Relaxed structures: P6/mmm TaB2(10-11) on Cmcm YGe(001)

7 cells of TaB2(10-11) on 4 of YGe(001), with [10-1-2] along [100]; the film is strained by +0.6% and −0.9% in the plane and +0.3% along its normal. The learned potential PET-MAD placed the film on the substrate, for up to three pairs of terminations. DFT then relaxed up to 6 Å on each side of the interface, with the rest of the substrate held and the rest of the film rigid, and the same atoms of each slab alone.

The interface (84 B, 24 Ge, 42 Ta and 24 Y atoms), relaxed in r2SCAN+rVV10:
174
Lattice="8.5527 0 0 4.2763 10.6851 0 0 0 38.4" pbc="T T F"
Ge 4.28 4.721 7.423
Ge 8.557 4.721 7.423
Ge 6.419 10.063 7.423
Ge 10.695 10.063 7.423
Y 4.278 1.481 7.478
Y 8.554 1.481 7.478
Y 6.416 6.824 7.478
Y 10.693 6.824 7.478
Ge 2.139 0.96 9.439
Ge 6.416 0.96 9.439
Y 2.14 3.929 9.425
Y 6.417 3.929 9.425
Ge 4.278 6.303 9.439
Ge 8.554 6.303 9.439
Y 4.279 9.272 9.425
Y 8.555 9.272 9.425
Y 4.279 1.52 11.45
Y 8.555 1.52 11.45
Y 6.417 6.862 11.45
Y 10.693 6.862 11.45
Ge 4.277 4.486 11.46
Ge 8.553 4.486 11.46
Ge 6.415 9.829 11.46
Ge 10.691 9.829 11.46
Ge 2.14 0.945 13.401
Ge 6.402 0.964 13.375
Y 4.274 9.216 13.399
Y 8.547 9.199 13.379
Y 2.164 3.938 13.504
Y 6.411 3.951 13.507
Ge 4.292 6.308 13.599
Ge 8.571 6.309 13.615
Ge 10.646 9.943 15.203
Ge 6.407 9.96 15.26
Y 4.291 1.429 15.371
Y 8.504 1.487 15.351
Ge 8.583 4.489 15.537
Ge 4.3 4.564 15.552
Y 10.769 6.885 15.698
Y 6.424 7.006 15.668
Y 2.298 3.65 17.741
Y 6.362 4.258 17.77
Ge 8.723 6.129 17.942
Y 11.047 9.848 17.93
Ge 8.327 2.001 18.016
Y 6.324 10.583 18
Ge 4.432 7.668 18.083
Ge 4.522 1.588 18.203
B 3.041 1.587 19.907
B 7.34 3.032 19.927
B 7.334 6.147 19.856
B 11.607 7.697 19.866
B 3.088 4.643 20.028
B 7.35 9.213 20.036
B 7.362 0.062 20.149
Ta 4.906 0.056 20.423
Ta 4.932 3.08 20.423
Ta 9.192 4.662 20.36
Ta 4.943 6.16 20.37
Ta 9.202 7.696 20.375
Ta 4.914 9.187 20.431
Ta 0.668 1.582 20.451
B 2.478 3.12 20.538
B 6.768 4.612 20.477
B 2.494 6.173 20.501
B 6.774 7.668 20.492
B 2.477 0.048 20.596
B 11.033 9.206 20.562
B 6.765 1.569 20.668
B 1.362 3.112 22.05
B 5.66 4.631 22.035
B 9.914 6.166 22.014
B 5.646 7.666 22.039
B 1.366 0.053 22.078
B 5.633 1.581 22.084
B 9.917 9.194 22.054
Ta 3.193 1.577 22.404
Ta 7.477 3.115 22.408
Ta 3.215 4.63 22.397
Ta 7.471 6.147 22.397
Ta 3.198 7.676 22.4
Ta 7.479 9.202 22.418
Ta 7.485 0.042 22.452
B 9.345 4.638 22.734
B 5.067 6.152 22.731
B 9.341 7.676 22.737
B 5.064 0.044 22.762
B 0.794 1.584 22.773
B 5.067 3.111 22.761
B 5.071 9.198 22.759
B 3.907 0.05 24.127
B 8.191 1.58 24.135
B 3.911 3.104 24.126
B 8.192 4.63 24.122
B 3.915 6.155 24.122
B 8.19 7.673 24.119
B 3.916 9.197 24.134
Ta 1.49 0.052 24.51
Ta 5.782 1.577 24.497
Ta 1.506 3.111 24.497
Ta 5.772 4.636 24.498
Ta 10.052 6.158 24.483
Ta 5.774 7.682 24.487
Ta 10.052 9.21 24.501
B 7.629 0.05 24.834
B 3.353 1.577 24.834
B 7.629 3.103 24.834
B 3.353 4.63 24.834
B 7.629 6.156 24.834
B 3.353 7.682 24.834
B 7.629 9.209 24.834
B 6.506 0.051 26.224
B 2.229 1.577 26.224
B 6.506 3.103 26.224
B 2.229 4.63 26.224
B 6.506 6.156 26.224
B 10.782 7.683 26.224
B 6.506 9.209 26.224
Ta 4.09 0.05 26.57
Ta 8.367 1.577 26.57
Ta 4.09 3.103 26.57
Ta 8.367 4.63 26.57
Ta 4.09 6.156 26.57
Ta 8.367 7.683 26.57
Ta 4.09 9.209 26.57
B 1.672 0.051 26.916
B 5.948 1.577 26.916
B 1.672 3.103 26.916
B 5.948 4.63 26.916
B 10.224 6.156 26.916
B 5.948 7.683 26.916
B 10.224 9.209 26.916
B 0.522 0.051 28.303
B 4.798 1.577 28.303
B 9.074 3.103 28.303
B 4.798 4.63 28.303
B 9.074 6.156 28.303
B 4.798 7.683 28.303
B 9.074 9.209 28.303
Ta 6.659 0.051 28.634
Ta 2.383 1.577 28.634
Ta 6.659 3.104 28.634
Ta 2.383 4.63 28.634
Ta 6.66 6.157 28.634
Ta 10.936 7.683 28.634
Ta 6.66 9.21 28.634
B 4.208 0.051 28.985
B 8.485 1.578 28.985
B 4.208 3.104 28.985
B 8.485 4.631 28.985
B 4.208 6.157 28.985
B 8.485 7.684 28.985
B 4.208 9.21 28.985
Ta 0.671 0.052 30.623
Ta 4.947 1.578 30.623
Ta 9.224 3.105 30.623
Ta 4.947 4.631 30.623
Ta 9.224 6.158 30.623
Ta 4.947 7.684 30.623
Ta 9.224 9.211 30.623
B 3.105 0.053 30.702
B 7.381 1.579 30.702
B 3.105 3.106 30.702
B 7.381 4.632 30.702
B 3.105 6.159 30.702
B 7.381 7.685 30.702
B 11.657 9.211 30.702
B 6.733 0.051 31.034
B 2.456 1.578 31.034
B 6.733 3.104 31.034
B 2.457 4.63 31.034
B 6.733 6.157 31.034
B 11.009 7.683 31.034
B 6.733 9.21 31.034

The strained slab of P6/mmm TaB2(10-11) alone (84 B and 42 Ta atoms), relaxed in r2SCAN+rVV10:
126
Lattice="8.5527 0 0 4.2763 10.6851 0 0 0 25.6" pbc="T T F"
B 7.46 0.001 7.282
B 3.184 1.528 7.281
B 7.46 3.054 7.281
B 3.184 4.581 7.282
B 7.46 6.106 7.281
B 3.183 7.633 7.282
B 7.46 9.16 7.28
B 2.546 0.002 7.579
B 6.822 1.529 7.587
B 2.546 3.054 7.584
B 6.823 4.58 7.59
B 2.546 6.107 7.602
B 6.822 7.633 7.575
B 11.098 9.16 7.586
Ta 4.991 0.001 7.703
Ta 0.715 1.527 7.703
Ta 4.99 3.054 7.703
Ta 9.267 4.579 7.703
Ta 4.992 6.107 7.703
Ta 9.266 7.634 7.703
Ta 4.991 9.159 7.703
B 1.435 0.003 9.337
B 5.712 1.53 9.337
B 1.435 3.056 9.337
B 5.711 4.583 9.337
B 9.989 6.109 9.336
B 5.711 7.636 9.338
B 9.988 9.162 9.337
Ta 7.541 0 9.699
Ta 3.265 1.527 9.699
Ta 7.542 3.052 9.698
Ta 3.265 4.579 9.699
Ta 7.541 6.106 9.698
Ta 3.265 7.632 9.699
Ta 7.541 9.158 9.699
B 5.115 0.002 10.015
B 0.838 1.528 10.015
B 5.114 3.055 10.015
B 9.391 4.581 10.016
B 5.115 6.108 10.016
B 9.391 7.634 10.015
B 5.114 9.161 10.015
B 3.955 0.001 11.398
B 8.231 1.528 11.398
B 3.955 3.054 11.398
B 8.231 4.581 11.398
B 3.955 6.107 11.398
B 8.231 7.633 11.398
B 3.955 9.16 11.399
Ta 1.525 0.005 11.764
Ta 5.802 1.531 11.764
Ta 1.526 3.057 11.764
Ta 5.802 4.584 11.765
Ta 10.078 6.11 11.764
Ta 5.802 7.637 11.764
Ta 10.078 9.163 11.764
B 7.668 0.005 12.107
B 3.391 1.532 12.107
B 7.668 3.058 12.107
B 3.391 4.585 12.107
B 7.668 6.111 12.107
B 3.391 7.638 12.107
B 7.668 9.164 12.107
B 6.544 0.006 13.496
B 2.268 1.532 13.496
B 6.544 3.059 13.496
B 2.268 4.585 13.496
B 6.544 6.112 13.496
B 10.82 7.638 13.496
B 6.544 9.164 13.496
Ta 4.129 0.005 13.843
Ta 8.405 1.532 13.843
Ta 4.129 3.058 13.843
Ta 8.405 4.585 13.843
Ta 4.129 6.111 13.843
Ta 8.405 7.638 13.843
Ta 4.129 9.164 13.843
B 1.71 0.006 14.189
B 5.987 1.532 14.189
B 1.71 3.058 14.189
B 5.986 4.585 14.189
B 10.263 6.111 14.189
B 5.987 7.638 14.189
B 10.263 9.164 14.189
B 0.56 0.006 15.576
B 4.837 1.532 15.576
B 9.113 3.059 15.576
B 4.837 4.585 15.576
B 9.113 6.112 15.576
B 4.837 7.638 15.576
B 9.113 9.164 15.576
Ta 6.698 0.006 15.907
Ta 2.422 1.533 15.907
Ta 6.698 3.059 15.907
Ta 2.422 4.585 15.907
Ta 6.698 6.112 15.907
Ta 10.974 7.638 15.907
Ta 6.698 9.165 15.907
B 4.247 0.006 16.258
B 8.523 1.533 16.258
B 4.247 3.059 16.258
B 8.523 4.586 16.258
B 4.247 6.112 16.258
B 8.523 7.639 16.258
B 4.247 9.165 16.258
Ta 0.709 0.007 17.896
Ta 4.986 1.534 17.896
Ta 9.262 3.06 17.896
Ta 4.986 4.587 17.896
Ta 9.262 6.113 17.896
Ta 4.986 7.639 17.896
Ta 9.262 9.166 17.896
B 3.143 0.008 17.975
B 7.42 1.534 17.975
B 3.143 3.061 17.975
B 7.419 4.587 17.975
B 3.143 6.114 17.975
B 7.42 7.64 17.975
B 11.696 9.167 17.975
B 6.771 0.006 18.307
B 2.495 1.533 18.307
B 6.771 3.059 18.307
B 2.495 4.586 18.307
B 6.771 6.112 18.307
B 11.048 7.639 18.307
B 6.771 9.165 18.307
